Relaxed structures: Rh(111) on GeO2(100) (rutile structure)

The metal film is strained to fit the substrate, and the learned potential PET-MAD placed it. DFT then relaxed the substrate's upper half and the film's two nearest planes, with the rest of the film rigid.

The substrate's slab alone (20 Ge and 40 O atoms), relaxed in r2SCAN+rVV10:
60
Lattice="-4.3976 -5.7372 0 8.7952 -2.8686 0 0 0 28.1788" pbc="T T F"
O -2.808 -5.747 5.5
O 1.59 -5.747 5.5
O 5.988 -5.747 5.5
O 1.59 -2.878 5.5
O 5.987 -2.878 5.5
Ge 2.109 -7.181 6.474
Ge -2.289 -4.312 6.474
Ge 2.109 -4.312 6.474
Ge 6.506 -4.312 6.474
Ge 2.109 -1.443 6.474
O -1.214 -5.738 7.255
O 3.184 -5.738 7.255
O -1.214 -2.869 7.255
O 3.184 -2.869 7.255
O 7.581 -2.869 7.255
O 0.908 -7.173 7.864
O 5.305 -7.173 7.864
O 0.908 -4.304 7.864
O 5.305 -4.304 7.864
O 0.908 -1.436 7.864
Ge -0.013 -5.738 8.679
Ge 4.385 -5.738 8.679
Ge -0.013 -2.87 8.679
Ge 4.385 -2.87 8.679
Ge 8.782 -2.87 8.679
O 3.543 -7.172 9.542
O -0.854 -4.303 9.542
O 3.543 -4.303 9.542
O -0.854 -1.434 9.542
O 3.543 -1.434 9.542
O -3.062 -5.738 10.043
O 1.335 -5.738 10.043
O 5.733 -5.738 10.043
O 1.335 -2.869 10.043
O 5.733 -2.869 10.043
Ge 2.188 -7.172 10.892
Ge -2.21 -4.304 10.892
Ge 2.187 -4.304 10.892
Ge 6.585 -4.304 10.892
Ge 2.188 -1.435 10.892
O -1.289 -5.738 11.704
O 3.109 -5.738 11.704
O -1.289 -2.869 11.704
O 3.109 -2.869 11.704
O 7.507 -2.869 11.704
O 0.987 -7.173 12.316
O 5.385 -7.173 12.316
O 0.987 -4.304 12.316
O 5.385 -4.304 12.316
O 0.987 -1.435 12.316
Ge -0.091 -5.738 13.089
Ge 4.306 -5.738 13.089
Ge -0.091 -2.87 13.089
Ge 4.306 -2.87 13.089
Ge 8.704 -2.87 13.089
O 3.777 -7.173 14.057
O -0.62 -4.304 14.057
O 3.777 -4.304 14.057
O -0.62 -1.435 14.057
O 3.777 -1.436 14.057

The strained film alone (40 Rh atoms), relaxed in r2SCAN+rVV10:
40
Lattice="-4.3976 -5.7372 0 8.7952 -2.8686 0 0 0 28.1788" pbc="T T F"
Rh 4.717 -8.006 16.382
Rh 0.32 -6.572 16.382
Rh 2.958 -5.998 16.382
Rh 5.597 -5.424 16.382
Rh -1.44 -4.564 16.382
Rh 1.199 -3.99 16.382
Rh 3.837 -3.416 16.382
Rh 6.476 -2.842 16.382
Rh -0.56 -1.982 16.382
Rh 2.078 -1.408 16.382
Rh 1.798 -7.047 18.531
Rh 4.437 -6.473 18.531
Rh -2.6 -5.613 18.531
Rh 0.039 -5.039 18.531
Rh 2.678 -4.465 18.531
Rh 5.316 -3.891 18.531
Rh 7.955 -3.318 18.531
Rh -1.72 -3.031 18.531
Rh 0.919 -2.457 18.531
Rh 3.557 -1.883 18.531
Rh 3.279 -7.522 20.68
Rh -1.118 -6.088 20.68
Rh 1.52 -5.514 20.68
Rh 4.159 -4.94 20.68
Rh 6.797 -4.366 20.68
Rh -2.878 -4.079 20.68
Rh -0.239 -3.506 20.68
Rh 2.4 -2.932 20.68
Rh 5.038 -2.358 20.68
Rh 0.641 -0.924 20.68
Rh 4.745 -8 22.867
Rh 0.347 -6.566 22.867
Rh 2.986 -5.992 22.867
Rh 5.625 -5.418 22.867
Rh -1.412 -4.558 22.867
Rh 1.227 -3.984 22.867
Rh 3.865 -3.41 22.867
Rh 6.504 -2.836 22.867
Rh -0.532 -1.976 22.867
Rh 2.106 -1.402 22.867
